Relaxed surfaces of CSc2Mg2 (P-3m1)

Miller indices refer to the conventional cell with roughly a = 3.3 Å, c = 10.6 Å. A slab's termination, or an adsorbate's site, needn't be the most stable one. Unless it was free, the lattice is the bulk crystal's, which may come from another functional.

A (0001) slab (1 C, 2 Mg and 2 Sc atoms, net moment 1.4 μB), relaxed in r2SCAN with the first 2 atoms held:
5
Lattice="3.3114 0 0 -1.6557 2.8678 0 0 0 22.7107" pbc="T T F"
Mg 0 1.912 10.032
Sc 1.656 0.956 12.816
Mg 1.656 0.956 7.475
C 0 0 14.068
Sc 0 1.912 15.243

A (01-11) slab (4 C, 8 Mg and 8 Sc atoms, net moment 2.9 μB), relaxed in r2SCAN:
20
Lattice="3.3114 0 0 -1.6557 10.9762 0 0 0 24.8017" pbc="T T F"
Sc 0 9.539 7.689
Mg 1.656 6.705 7.863
C 1.656 10.852 8.28
Sc 1.656 1.346 8.828
Mg 0 4.336 9.17
Mg 0 7.397 10.399
Sc 1.656 10.254 10.431
C 1.656 0.727 11.007
Sc 0 2.159 11.596
Mg 1.656 5.104 11.789
Mg 1.656 8.12 13.013
Sc 1.656 0.088 13.206
C 0 1.521 13.795
Sc 1.656 2.97 14.371
Mg 0 5.827 14.403
Mg 0 8.888 15.631
Sc 0 0.902 15.974
C 1.656 2.372 16.521
Mg 1.656 6.519 16.939
Sc 0 3.685 17.112

A (01-12) slab (5 C, 10 Mg and 10 Sc atoms, net moment 3.2 μB), relaxed in r2SCAN:
25
Lattice="3.3114 0 0 0 12.0478 0 0 0 25.5052" pbc="T T F"
Sc 0 9.186 7.469
C 1.656 10.602 7.737
Mg 1.656 3.163 7.799
Sc 0 0.111 7.946
Mg 1.656 6.378 8.155
Sc 1.656 10.502 9.966
Mg 0 4.5 10.131
C 0 12.043 10.2
Sc 1.656 1.519 10.483
Mg 0 7.682 10.538
Mg 1.656 5.801 12.52
Sc 0 11.883 12.484
C 1.656 1.365 12.753
Sc 0 2.896 13.021
Mg 1.656 8.977 12.985
Sc 1.656 1.211 15.022
Mg 0 7.096 14.967
C 0 2.736 15.305
Mg 0 10.278 15.374
Sc 1.656 4.276 15.539
Mg 1.656 8.4 17.35
Sc 0 2.619 17.559
Mg 1.656 11.616 17.706
C 1.656 4.176 17.768
Sc 0 5.593 18.037

A (10-11) slab (4 C, 8 Mg and 8 Sc atoms, net moment 2.6 μB), relaxed in r2SCAN:
20
Lattice="3.3114 0 0 1.6557 10.9762 0 0 0 25.6887" pbc="T T F"
Sc 3.311 8.343 7.57
C 1.656 9.229 8.6
Mg 3.311 5.253 8.825
Mg 1.656 2.614 9.033
Sc 3.311 10.315 9.803
Sc 1.656 7.704 10.256
C 3.311 8.71 11.43
Mg 3.311 1.802 11.533
Mg 1.656 4.561 11.519
Sc 1.656 9.649 12.661
Sc 3.311 7.059 13.028
Mg 1.656 1.171 14.17
Mg 3.311 3.93 14.156
C 1.656 7.998 14.258
Sc 3.311 9.004 15.433
Sc 1.656 6.392 15.886
Mg 1.656 3.117 16.655
Mg 3.311 0.478 16.864
C 3.311 7.478 17.088
Sc 1.656 8.364 18.119

A (0 1 -1 10) slab (11 C, 22 Mg and 22 Sc atoms, net moment 11.8 μB), relaxed in r2SCAN with the first 25 atoms held:
55
Lattice="3.3114 0 0 0 30.5724 0 0 0 28.521" pbc="T T F"
Sc 0 6.75 12.062
Mg 1.656 22.012 12.126
C 0 10.76 12.241
Sc 0 14.771 12.419
Mg 1.656 30.081 12.355
Sc 1.656 9.44 13.056
Mg 0 24.702 13.12
C 1.656 13.45 13.235
Mg 0 2.198 13.349
Sc 1.656 17.461 13.413
Sc 0 12.13 14.05
Mg 1.656 27.393 14.114
C 0 16.14 14.228
Mg 1.656 4.888 14.343
Sc 0 20.151 14.407
Sc 1.656 14.82 15.044
Mg 0 30.083 15.108
C 1.656 18.83 15.222
Mg 0 7.578 15.337
Sc 1.656 22.841 15.401
Sc 0 17.51 16.038
Mg 1.656 2.2 16.102
C 0 21.521 16.216
Mg 1.656 10.268 16.33
Sc 0 25.531 16.395
Sc 1.656 1.083 7.569
C 0 30.373 8.407
Sc 0 3.853 8.468
Sc 1.656 29.117 9.148
C 1.656 2.56 9.252
Sc 1.656 6.619 9.453
Mg 0 22.719 9.694
Sc 0 1.238 10.149
C 0 5.311 10.22
Mg 1.656 25.269 10.308
Sc 0 9.372 10.447
Sc 1.656 3.993 11.076
C 1.656 8.056 11.203
Mg 0 19.518 11.246
Sc 1.656 12.067 11.451
Mg 0 27.575 11.506
Sc 1.656 20.178 17.026
Mg 0 4.846 17.079
Mg 0 12.875 17.323
C 1.656 24.217 17.275
Sc 1.656 28.224 17.348
Mg 1.656 7.45 18.047
Sc 0 22.904 18.028
C 0 26.976 18.11
Mg 1.656 15.479 18.188
Mg 0 10 19.02
Sc 1.656 25.697 18.959
Mg 0 18.023 19.168
Mg 1.656 12.515 20.002
Mg 0 15.039 20.703

A (0001) slab (1 C, 2 Mg and 2 Sc atoms, net moment 1.4 μB), relaxed in r2SCAN:
5
Lattice="3.3114 0 0 -1.6557 2.8678 0 0 0 22.9134" pbc="T T F"
Mg 0 1.912 7.468
Sc 1.656 0.956 10.24
C 0 0 11.457
Sc 0 1.912 12.673
Mg 1.656 0.956 15.446

A (01-19) slab (10 C, 20 Mg and 20 Sc atoms, net moment 10.5 μB), relaxed in r2SCAN with the first 27 atoms held:
50
Lattice="3.3114 0 0 -1.6557 27.9 0 0 0 29.0228" pbc="T T F"
Sc 1.656 11.96 11.806
Mg 0 19.208 11.771
Sc 0 6.61 12.253
Mg 0 27.263 12.287
C 0 10.612 12.574
Sc 0 14.613 12.895
Mg 1.656 21.861 12.861
Sc 1.656 9.263 13.342
Mg 0 2.016 13.376
C 1.656 13.265 13.663
Mg 0 24.514 13.95
Sc 1.656 17.266 13.984
Sc 0 11.916 14.431
Mg 1.656 4.669 14.465
C 0 15.918 14.752
Mg 1.656 27.167 15.039
Sc 0 19.919 15.073
Sc 1.656 14.569 15.52
Mg 0 7.322 15.554
C 1.656 18.571 15.841
Mg 1.656 1.92 16.128
Sc 1.656 22.572 16.162
Mg 1.656 9.975 16.644
Sc 0 17.222 16.609
C 0 21.224 16.93
Mg 0 4.573 17.217
Sc 0 25.225 17.251
Sc 1.656 1.105 7.562
C 1.656 27.691 8.352
Sc 0 3.84 8.56
Sc 0 26.408 9.044
C 1.656 2.519 9.297
Sc 1.656 6.57 9.641
Sc 0 1.167 10.145
Mg 0 22.484 10.289
C 0 5.236 10.362
Sc 0 9.289 10.733
Sc 1.656 3.888 11.171
Mg 1.656 24.813 11.349
C 1.656 7.945 11.441
Mg 0 12.538 17.728
Sc 1.656 19.867 17.708
C 1.656 23.938 17.946
Mg 1.656 7.118 18.27
Mg 1.656 15.101 18.684
Sc 0 22.6 18.718
Mg 0 9.623 19.326
Mg 0 17.596 19.752
Mg 1.656 12.094 20.395
Mg 0 14.585 21.189

A (01-13) slab (10 C, 20 Mg and 20 Sc atoms, net moment 6.6 μB), relaxed in r2SCAN:
50
Lattice="3.3114 0 0 0 27.2962 0 0 0 26.0882" pbc="T T F"
Sc 1.656 1.635 7.621
C 0 0.096 7.652
Sc 1.656 25.933 7.654
Mg 0 23.198 8.685
Mg 0 19.881 8.845
Mg 1.656 6.328 8.966
Mg 1.656 9.805 9.057
Sc 1.656 16.807 9.492
Sc 1.656 13.779 9.555
C 0 15.221 9.562
C 1.656 1.957 9.822
Sc 0 3.511 9.829
Sc 0 0.381 9.88
Mg 1.656 24.916 10.829
Mg 1.656 21.625 10.904
Mg 0 8.016 11.031
Mg 0 11.368 11.077
C 1.656 17.117 11.72
Sc 0 18.672 11.727
Sc 0 15.558 11.778
Sc 1.656 2.206 12.104
C 0 3.754 12.098
Sc 1.656 5.311 12.09
Mg 1.656 13.044 13.018
Mg 0 26.638 13.036
Mg 1.656 9.643 13.07
Mg 0 23.345 13.052
Sc 1.656 17.376 13.998
C 0 18.933 13.991
Sc 1.656 20.48 13.984
Sc 0 7.129 14.311
Sc 0 4.015 14.361
C 1.656 5.57 14.369
Mg 0 11.319 15.011
Mg 0 14.671 15.058
Mg 1.656 1.062 15.184
Mg 1.656 25.067 15.26
Sc 0 22.306 16.208
Sc 0 19.176 16.259
C 1.656 20.73 16.266
C 0 7.466 16.526
Sc 1.656 8.908 16.534
Sc 1.656 5.88 16.596
Mg 1.656 12.882 17.031
Mg 1.656 16.359 17.122
Mg 0 2.806 17.243
Mg 0 26.785 17.403
C 0 22.591 18.436
Sc 1.656 24.05 18.434
Sc 1.656 21.052 18.467

A (01-18) slab (9 C, 18 Mg and 18 Sc atoms, net moment 9.4 μB), relaxed in r2SCAN with the first 26 atoms held:
45
Lattice="3.3114 0 0 0 25.2705 0 0 0 29.6059" pbc="T T F"
C 1.656 7.811 11.766
Mg 1.656 24.459 12.197
Sc 1.656 11.795 12.259
Sc 0 6.43 12.475
Mg 0 19.037 12.537
C 0 10.414 12.968
Mg 0 1.792 13.4
Sc 0 14.398 13.462
Sc 1.656 9.034 13.677
Mg 1.656 21.64 13.739
C 1.656 13.018 14.171
Mg 1.656 4.395 14.602
Sc 1.656 17.002 14.664
Sc 0 11.637 14.88
Mg 0 24.244 14.942
C 0 15.621 15.373
Mg 0 6.999 15.804
Sc 0 19.605 15.866
Mg 1.656 1.577 16.144
Sc 1.656 14.241 16.082
C 1.656 18.225 16.575
Mg 1.656 9.602 17.007
Sc 1.656 22.209 17.069
Mg 0 4.181 17.347
Sc 0 16.845 17.284
C 0 20.828 17.778
Sc 1.656 1.206 7.549
C 0 25.14 8.285
Sc 0 3.88 8.664
Sc 1.656 23.839 8.939
C 1.656 2.529 9.348
Sc 1.656 6.543 9.872
Sc 0 1.146 10.138
C 0 5.174 10.531
Sc 0 9.176 11.081
Mg 0 21.926 11.062
Sc 1.656 3.794 11.278
Mg 0 12.09 18.199
Mg 1.656 6.669 18.504
Sc 1.656 19.489 18.487
Mg 1.656 14.583 19.258
Mg 0 9.113 19.67
Mg 0 17.004 20.413
Mg 1.656 11.527 20.846
Mg 0 13.976 21.738

A (1 0 -1 10) slab (11 C, 22 Mg and 22 Sc atoms, net moment 6 μB), relaxed in r2SCAN with the first 31 atoms held:
55
Lattice="3.3114 0 0 0 30.5724 0 0 0 29.8461" pbc="T T F"
C 1.656 6.362 11.974
Mg 1.656 16.717 12.419
Sc 0 1.455 12.483
Sc 1.656 8.579 12.458
Mg 0 23.889 12.522
C 0 3.672 12.967
Mg 0 14.027 13.413
Sc 0 5.889 13.452
Mg 1.656 21.199 13.516
Sc 1.656 29.337 13.477
C 1.656 0.982 13.961
Sc 1.656 3.199 14.445
Mg 1.656 11.337 14.407
Mg 0 18.509 14.509
Sc 0 26.647 14.471
C 0 28.864 14.955
Sc 0 0.509 15.439
Mg 0 8.647 15.401
Mg 1.656 15.818 15.503
Sc 1.656 23.957 15.465
C 1.656 26.174 15.949
Mg 1.656 5.957 16.395
Sc 1.656 28.391 16.433
Mg 0 13.128 16.497
Sc 0 21.267 16.459
C 0 23.484 16.943
Mg 0 3.267 17.388
Sc 0 25.701 17.427
Mg 1.656 10.438 17.491
Sc 1.656 18.577 17.453
C 1.656 20.794 17.937
Mg 0 29.632 7.745
Mg 1.656 27.102 8.513
Mg 0 24.558 9.463
Sc 1.656 9.519 9.644
Mg 1.656 0.983 9.706
Sc 0 6.822 10.498
Mg 1.656 21.994 10.473
Mg 0 28.929 10.697
C 0 9.01 10.886
Sc 1.656 4.111 11.501
Mg 0 19.362 11.451
Mg 1.656 26.39 11.579
Sc 0 15.839 18.441
Sc 1.656 23.008 18.4
Mg 0 7.844 18.474
C 0 18.096 18.972
Mg 1.656 5.27 19.321
Sc 1.656 13.124 19.448
Sc 0 20.312 19.381
C 1.656 15.351 19.951
Sc 1.656 17.574 20.39
C 0 12.698 21.019
Sc 0 14.891 21.409
Sc 1.656 12.183 22.259

A (01-15) slab (6 C, 12 Mg and 12 Sc atoms, net moment 5.3 μB), relaxed in r2SCAN with the first 13 atoms held:
30
Lattice="3.3114 0 0 -1.6557 17.8286 0 0 0 26.8626" pbc="T T F"
C 0 4.613 11.274
Sc 1.656 3.118 11.689
Mg 0 16.216 11.656
Sc 0 8.415 12.563
Mg 0 13.145 12.596
C 1.656 6.919 12.978
Mg 0 0.694 13.36
Sc 0 5.424 13.393
Sc 1.656 10.721 14.267
Mg 1.656 15.451 14.3
C 0 9.226 14.682
Mg 1.656 3.001 15.064
Sc 1.656 7.731 15.097
Sc 1.656 1.344 7.516
C 1.656 17.716 7.965
Sc 0 16.306 8.341
Sc 0 3.735 9.156
C 1.656 2.274 9.546
Sc 0 0.755 10.04
Mg 1.656 14.004 10.034
Sc 1.656 6.094 10.875
Mg 1.656 10.91 11.031
Sc 0 12.998 15.97
Mg 0 17.519 15.956
C 1.656 11.593 16.322
Mg 0 5.18 16.607
Sc 0 10.081 16.787
Mg 0 1.875 17.544
Mg 1.656 7.322 18.217
Mg 1.656 4.082 18.926

A (01-14) slab (6 C, 12 Mg and 12 Sc atoms, net moment 4.3 μB), relaxed in r2SCAN:
30
Lattice="3.3114 0 0 0 15.6154 0 0 0 25.2281" pbc="T T F"
Sc 1.656 12.773 7.494
C 0 11.256 7.792
Mg 1.656 5.843 8.036
Sc 1.656 9.817 8.039
Mg 1.656 2.27 8.3
Sc 0 15.045 9.374
C 1.656 13.503 9.601
Mg 0 7.637 9.822
Sc 0 11.952 9.928
Mg 0 4.226 10.135
Sc 1.656 1.55 11.406
Mg 1.656 9.586 11.498
C 0 0.011 11.593
Sc 1.656 14.098 11.818
Mg 1.656 6.146 11.969
Mg 0 11.576 13.259
Sc 0 3.624 13.41
C 1.656 2.095 13.635
Mg 0 8.136 13.73
Sc 0 0.557 13.822
Mg 1.656 13.496 15.093
Sc 1.656 5.77 15.3
Mg 1.656 10.085 15.407
C 0 4.219 15.627
Sc 1.656 2.678 15.854
Mg 0 15.452 16.928
Sc 0 7.906 17.189
Mg 0 11.879 17.192
C 1.656 6.466 17.436
Sc 0 4.949 17.734

A (01-14) slab (9 C, 18 Mg and 18 Sc atoms, net moment 6.6 μB), relaxed in r2SCAN:
45
Lattice="3.3114 0 0 0 15.6154 0 0 0 31.0654" pbc="T T F"
Sc 1.656 12.766 7.464
C 0 11.254 7.769
Mg 1.656 5.956 8.029
Sc 1.656 9.813 8.013
Mg 1.656 2.423 8.309
Sc 0 15.048 9.332
C 1.656 13.507 9.564
Mg 0 7.718 9.866
Sc 0 11.956 9.908
Mg 0 4.368 10.168
Sc 1.656 1.547 11.342
C 0 0.008 11.541
Mg 1.656 9.666 11.554
Sc 1.656 14.098 11.787
Mg 1.656 6.325 12.08
Sc 0 3.646 13.335
Mg 0 11.636 13.361
C 1.656 2.102 13.543
Sc 0 0.565 13.767
Mg 0 8.388 13.947
Mg 1.656 13.624 15.227
Sc 1.656 5.756 15.318
C 0 4.213 15.533
Sc 1.656 2.671 15.747
Mg 1.656 10.418 15.838
Mg 0 0.039 17.118
Sc 0 7.862 17.298
C 1.656 6.325 17.522
Sc 0 4.78 17.731
Mg 0 12.407 17.705
Mg 1.656 2.102 18.986
Sc 1.656 9.944 19.279
C 0 8.419 19.524
Mg 1.656 14.376 19.511
Sc 1.656 6.879 19.723
Mg 0 4.059 20.897
Mg 0 0.709 21.199
Sc 0 12.086 21.157
C 1.656 10.535 21.502
Sc 0 8.994 21.733
Mg 1.656 6.004 22.757
Mg 1.656 2.471 23.037
Sc 1.656 14.229 23.052
C 0 12.789 23.297
Sc 1.656 11.276 23.601

A (01-15) slab (6 C, 12 Mg and 12 Sc atoms, net moment 5 μB), relaxed in r2SCAN:
30
Lattice="3.3114 0 0 -1.6557 17.8286 0 0 0 24.2513" pbc="T T F"
Sc 1.656 1.351 7.486
Mg 1.656 6.333 7.716
C 1.656 17.697 7.929
Sc 0 16.293 8.317
Mg 0 12.373 8.814
Sc 0 3.764 9.128
Mg 0 8.677 9.181
C 1.656 2.265 9.513
Sc 0 0.768 9.992
Mg 1.656 14.374 10.351
Sc 1.656 6.109 10.865
Mg 1.656 10.754 10.87
C 0 4.602 11.259
Sc 1.656 3.103 11.66
Mg 0 16.501 11.804
Mg 0 12.86 12.448
Sc 0 8.429 12.591
C 1.656 6.931 12.993
Mg 0 0.778 13.381
Sc 0 5.424 13.387
Mg 1.656 14.987 13.9
Sc 1.656 10.765 14.259
C 0 9.267 14.738
Mg 1.656 2.855 15.07
Sc 1.656 7.768 15.123
Mg 0 16.988 15.437
Sc 0 13.068 15.935
C 1.656 11.664 16.323
Mg 0 5.199 16.535
Sc 0 10.181 16.766

A (01-15) slab (9 C, 18 Mg and 18 Sc atoms, net moment 7.3 μB), relaxed in r2SCAN:
45
Lattice="3.3114 0 0 -1.6557 17.8286 0 0 0 29.364" pbc="T T F"
Sc 1.656 1.283 7.466
Mg 1.656 6.477 7.699
C 1.656 17.645 7.942
Sc 0 16.239 8.341
Mg 0 12.416 8.733
Sc 0 3.754 9.05
Mg 0 8.876 9.217
C 1.656 2.252 9.471
Sc 0 0.757 9.989
Mg 1.656 14.34 10.396
Sc 1.656 6.124 10.781
Mg 1.656 11.006 11.002
C 0 4.618 11.163
Sc 1.656 3.125 11.596
Mg 0 16.459 11.861
Sc 0 8.461 12.536
Mg 0 13.163 12.73
C 1.656 6.944 12.894
Sc 0 5.439 13.294
Mg 0 0.819 13.414
Sc 1.656 10.731 14.323
Mg 1.656 15.406 14.351
C 0 9.226 14.682
Mg 1.656 3.045 15.013
Sc 1.656 7.721 15.041
Mg 0 17.633 15.95
Sc 0 13.013 16.07
C 1.656 11.507 16.47
Mg 0 5.289 16.634
Sc 0 9.99 16.828
Mg 0 1.993 17.503
Sc 1.656 15.327 17.768
C 0 13.834 18.201
Mg 1.656 7.445 18.362
Sc 1.656 12.327 18.583
Mg 1.656 4.111 18.968
Sc 0 17.695 19.375
C 1.656 16.2 19.893
Mg 0 9.575 20.147
Sc 0 14.698 20.314
Mg 0 6.036 20.631
Sc 0 2.213 21.023
C 1.656 0.806 21.422
Mg 1.656 11.975 21.665
Sc 1.656 17.169 21.898

A (10-19) slab (10 C, 20 Mg and 20 Sc atoms, net moment 4.6 μB), relaxed in r2SCAN with the first 29 atoms held:
50
Lattice="3.3114 0 0 1.6557 27.9 0 0 0 29.3858" pbc="T T F"
C 1.656 6.676 11.73
Mg 3.311 24.212 11.653
Mg 1.656 17.041 11.806
Sc 1.656 8.909 12.135
Sc 3.311 1.791 12.414
Mg 1.656 21.559 12.742
C 3.311 4.023 12.819
Mg 3.311 14.388 12.895
Sc 3.311 6.256 13.224
Sc 3.311 27.038 13.503
Mg 3.311 18.906 13.831
C 1.656 1.37 13.908
Mg 1.656 11.735 13.984
Sc 1.656 3.603 14.313
Sc 1.656 24.385 14.592
Mg 1.656 16.253 14.92
C 1.656 26.618 14.997
Mg 3.311 9.082 15.073
Sc 3.311 0.95 15.402
Sc 3.311 21.732 15.681
Mg 3.311 13.6 16.009
C 3.311 23.965 16.086
Mg 1.656 6.429 16.162
Sc 3.311 26.197 16.491
Sc 1.656 19.079 16.77
Mg 1.656 10.947 17.098
C 1.656 21.312 17.175
Mg 3.311 3.776 17.251
Sc 1.656 23.544 17.58
Mg 1.656 27.219 7.715
Mg 3.311 24.722 8.584
Sc 1.656 9.75 9.288
Mg 1.656 1.327 9.61
Mg 1.656 22.208 9.676
Sc 3.311 7.085 10.238
C 3.311 9.284 10.548
Mg 3.311 19.635 10.75
Mg 1.656 26.675 10.691
Sc 1.656 4.413 11.34
Sc 3.311 16.38 17.855
Mg 3.311 8.388 18.171
C 3.311 18.652 18.307
Sc 3.311 20.887 18.634
Sc 1.656 13.697 18.96
Mg 1.656 5.847 19.111
C 1.656 15.943 19.381
Sc 1.656 18.181 19.741
C 3.311 13.331 20.544
Sc 3.311 15.536 20.855
Sc 1.656 12.865 21.806

A (01-19) slab (10 C, 20 Mg and 20 Sc atoms, net moment 11.6 μB), relaxed in r2SCAN:
50
Lattice="3.3114 0 0 -1.6557 27.9 0 0 0 30.6624" pbc="T T F"
Mg 0 3.561 7.72
Mg 1.656 6.103 8.613
Sc 1.656 1.235 9.708
Mg 0 8.642 9.711
C 1.656 27.792 10.513
Sc 0 3.908 10.807
Mg 1.656 11.261 10.778
Sc 0 26.521 11.189
C 1.656 2.554 11.526
Mg 0 13.908 11.834
Sc 1.656 6.587 11.881
Sc 0 1.212 12.323
C 0 5.228 12.635
Mg 1.656 16.555 12.9
Sc 0 9.271 12.952
Sc 1.656 3.875 13.417
Mg 1.656 24.807 13.492
C 1.656 7.917 13.717
Sc 1.656 11.95 14.026
Mg 0 19.216 13.981
Sc 0 6.573 14.489
Mg 0 27.308 14.522
C 0 10.6 14.792
Mg 1.656 21.921 15.022
Sc 0 14.624 15.102
Mg 0 1.955 15.64
Sc 1.656 9.252 15.561
C 1.656 13.277 15.87
Mg 0 24.468 16.14
Sc 1.656 17.304 16.174
Sc 0 11.927 16.636
Mg 1.656 4.66 16.682
C 0 15.96 16.946
Sc 0 20.001 17.246
Mg 1.656 26.969 17.17
Sc 1.656 14.606 17.71
Mg 0 7.322 17.763
C 1.656 18.649 18.027
Sc 1.656 22.665 18.339
Mg 1.656 9.969 18.828
Sc 0 17.289 18.781
C 0 21.322 19.136
Sc 0 25.256 19.473
Mg 0 12.616 19.884
Sc 1.656 19.968 19.855
C 1.656 23.985 20.149
Mg 1.656 15.234 20.951
Sc 0 22.642 20.954
Mg 0 17.774 22.05
Mg 1.656 20.316 22.942

A (01-18) slab (9 C, 18 Mg and 18 Sc atoms, net moment 10.1 μB), relaxed in r2SCAN:
45
Lattice="3.3114 0 0 0 25.2705 0 0 0 30.1907" pbc="T T F"
Mg 0 3.677 7.727
Mg 1.656 6.18 8.726
Sc 1.656 1.267 9.616
Mg 0 8.673 9.931
C 0 25.162 10.364
Sc 0 3.893 10.826
Sc 1.656 23.863 10.987
Mg 1.656 11.245 11.111
C 1.656 2.51 11.487
Sc 1.656 6.527 12.01
Sc 0 1.135 12.227
Mg 0 13.841 12.282
C 0 5.137 12.706
Sc 0 9.167 13.196
Mg 0 22.047 13.213
Sc 1.656 3.752 13.43
Mg 1.656 16.439 13.466
C 1.656 7.78 13.9
Mg 1.656 24.504 14.347
Sc 1.656 11.797 14.39
Sc 0 6.403 14.614
Mg 0 19.095 14.622
C 0 10.414 15.095
Mg 0 1.733 15.569
Sc 0 14.426 15.577
Sc 1.656 9.032 15.801
Mg 1.656 21.595 15.844
C 1.656 13.049 16.291
Mg 1.656 4.39 16.725
Sc 1.656 17.077 16.76
Sc 0 11.662 16.995
Mg 0 24.052 16.978
C 0 15.691 17.484
Mg 0 6.987 17.909
Sc 0 19.694 17.963
Sc 1.656 14.302 18.181
C 1.656 18.318 18.703
Mg 1.656 9.584 19.08
Sc 1.656 22.236 19.204
Sc 0 16.935 19.365
C 0 20.937 19.826
Mg 0 12.156 20.26
Sc 1.656 19.562 20.575
Mg 1.656 14.648 21.465
Mg 0 17.152 22.463

A (10-17) slab (8 C, 16 Mg and 16 Sc atoms, net moment 7.6 μB), relaxed in r2SCAN with the first 23 atoms held:
40
Lattice="3.3114 0 0 1.6557 22.6988 0 0 0 29.3929" pbc="T T F"
C 3.311 20.036 11.654
Sc 3.311 22.297 11.843
Mg 3.311 5.125 12.075
Mg 3.311 9.711 12.573
Sc 1.656 15.238 12.804
C 1.656 17.499 12.993
Sc 1.656 19.761 13.182
Mg 1.656 2.588 13.413
Mg 1.656 7.175 13.911
Sc 3.311 12.702 14.143
C 3.311 14.963 14.332
Sc 3.311 17.224 14.52
Mg 3.311 0.052 14.752
Mg 3.311 4.639 15.25
Sc 1.656 10.165 15.481
C 1.656 12.427 15.67
Sc 1.656 14.688 15.859
Mg 3.311 20.215 16.09
Mg 1.656 2.103 16.589
Sc 3.311 7.629 16.82
C 3.311 9.891 17.009
Sc 3.311 12.152 17.197
Mg 1.656 17.679 17.429
Sc 3.311 2.763 7.596
Sc 1.656 0.18 8.784
C 1.656 2.402 8.888
Sc 1.656 20.34 10.143
C 1.656 22.6 10.285
Sc 3.311 2.178 10.503
Mg 1.656 7.54 10.886
Sc 3.311 17.787 11.491
Mg 1.656 22.314 17.888
C 1.656 7.412 18.442
Sc 1.656 9.656 18.543
Mg 3.311 15.327 18.621
Mg 3.311 19.868 19.206
Sc 3.311 7.05 19.728
Mg 1.656 12.891 19.935
Mg 1.656 17.47 20.53
Mg 3.311 15.067 21.632

A (30-32) slab (11 C, 22 Mg and 22 Sc atoms, net moment 6.9 μB), relaxed in r2SCAN with the first 25 atoms held:
55
Lattice="3.3114 0 0 0 32.2982 0 0 0 26.623" pbc="T T F"
Mg 1.656 13.521 11.201
Sc 0 29.737 11.213
C 0 9.408 11.43
Sc 0 21.377 11.647
Mg 1.656 5.295 11.659
Mg 0 2.585 12.142
Sc 1.656 18.801 12.154
C 1.656 30.77 12.371
Sc 1.656 10.441 12.588
Mg 0 26.658 12.6
Sc 0 7.866 13.094
Mg 1.656 23.947 13.082
C 0 19.835 13.311
Mg 1.656 15.722 13.541
Sc 0 31.804 13.529
Mg 0 13.012 14.023
Sc 1.656 29.228 14.035
C 1.656 8.899 14.252
Mg 0 4.786 14.481
Sc 1.656 20.868 14.469
Mg 1.656 2.076 14.964
Sc 0 18.292 14.976
C 0 30.261 15.193
Sc 0 9.932 15.41
Mg 1.656 26.148 15.422
Sc 0 8.817 7.579
Mg 1.656 16.773 8.29
Sc 1.656 30.231 8.492
C 1.656 9.759 8.561
Mg 0 14.116 8.626
Mg 0 5.791 8.977
Sc 0 19.393 9.386
Mg 1.656 3.141 9.505
C 0 31.157 9.485
Sc 0 10.915 9.692
Mg 1.656 27.166 9.914
Sc 1.656 8.337 10.303
Mg 0 24.501 10.436
C 1.656 20.269 10.5
Sc 1.656 0.005 10.637
Mg 0 16.261 10.92
Mg 0 23.433 15.763
Sc 1.656 7.363 15.986
Mg 0 15.151 16.184
C 1.656 19.425 16.166
Sc 1.656 31.331 16.327
Mg 1.656 12.494 16.716
Sc 0 28.75 16.868
Mg 1.656 4.221 17.121
C 0 8.512 17.135
Sc 0 20.336 17.161
Mg 0 1.56 17.651
C 1.656 29.856 18.038
Sc 1.656 9.445 18.124
Sc 0 30.797 19.035

A (20-21) slab (8 C, 16 Mg and 16 Sc atoms, net moment 5.4 μB), relaxed in r2SCAN with the first 16 atoms held:
40
Lattice="3.3114 0 0 1.6557 21.3831 0 0 0 27.069" pbc="T T F"
C 3.311 9.73 11.403
Sc 1.656 19.146 11.713
Mg 1.656 5.631 11.813
Mg 3.311 2.945 12.414
Sc 1.656 10.813 12.514
C 3.311 20.229 12.824
Sc 3.311 8.262 13.134
Mg 1.656 16.131 13.234
Mg 3.311 13.444 13.835
Sc 1.656 21.312 13.935
C 1.656 9.345 14.245
Sc 3.311 18.761 14.555
Mg 3.311 5.247 14.655
Mg 1.656 2.56 15.256
Sc 3.311 10.429 15.356
C 1.656 19.845 15.666
Sc 3.311 8.938 7.581
Mg 1.656 16.859 7.949
Mg 3.311 14.251 8.433
C 1.656 9.926 8.518
Sc 3.311 19.525 8.893
Mg 3.311 5.996 9.114
Sc 3.311 11.134 9.591
Mg 1.656 3.377 9.757
C 1.656 20.485 9.947
Sc 1.656 8.598 10.331
Mg 3.311 16.516 10.612
Sc 1.656 0.28 10.998
Mg 1.656 13.771 11.045
Sc 1.656 7.89 16.049
Mg 3.311 15.772 15.98
Mg 1.656 13.061 16.516
Sc 3.311 20.96 16.756
C 3.311 9.094 17.143
Mg 1.656 4.8 17.319
Sc 1.656 18.405 17.402
Mg 3.311 2.163 17.966
Sc 1.656 10.077 18.084
C 3.311 19.559 18.524
Sc 1.656 20.543 19.48

A (20-23) slab (8 C, 16 Mg and 16 Sc atoms, net moment 5 μB), relaxed in r2SCAN with the first 18 atoms held:
40
Lattice="3.3114 0 0 1.6557 22.8698 0 0 0 26.8911" pbc="T T F"
Sc 3.311 17.782 11.436
C 3.311 7.659 11.453
Sc 1.656 20.406 11.47
Mg 1.656 11.731 12.074
Mg 3.311 14.483 12.16
Sc 3.311 5.807 12.764
Sc 1.656 8.432 12.798
C 1.656 18.555 12.781
Mg 3.311 22.627 13.403
Mg 3.311 2.508 13.488
C 1.656 6.58 14.11
Sc 1.656 16.703 14.093
Sc 3.311 19.328 14.127
Mg 3.311 10.652 14.731
Mg 1.656 13.404 14.817
Sc 1.656 4.728 15.421
C 3.311 17.476 15.438
Sc 3.311 7.353 15.455
Sc 3.311 7.809 7.564
Mg 1.656 1.849 8.438
Mg 3.311 4.54 8.43
C 1.656 8.541 8.708
Sc 1.656 18.881 8.901
Mg 3.311 12.818 9.604
Mg 1.656 15.552 9.633
Sc 3.311 9.47 10.043
C 3.311 19.541 10.079
Sc 1.656 6.82 10.15
Mg 3.311 0.814 10.878
Mg 1.656 3.561 11.023
Mg 1.656 21.572 15.939
Mg 1.656 1.417 15.96
C 3.311 5.586 16.816
Sc 3.311 15.63 16.793
Sc 1.656 18.283 16.761
Mg 1.656 9.583 17.256
Mg 3.311 12.308 17.285
Sc 1.656 6.275 17.981
C 1.656 16.522 18.158
Sc 3.311 17.123 19.36
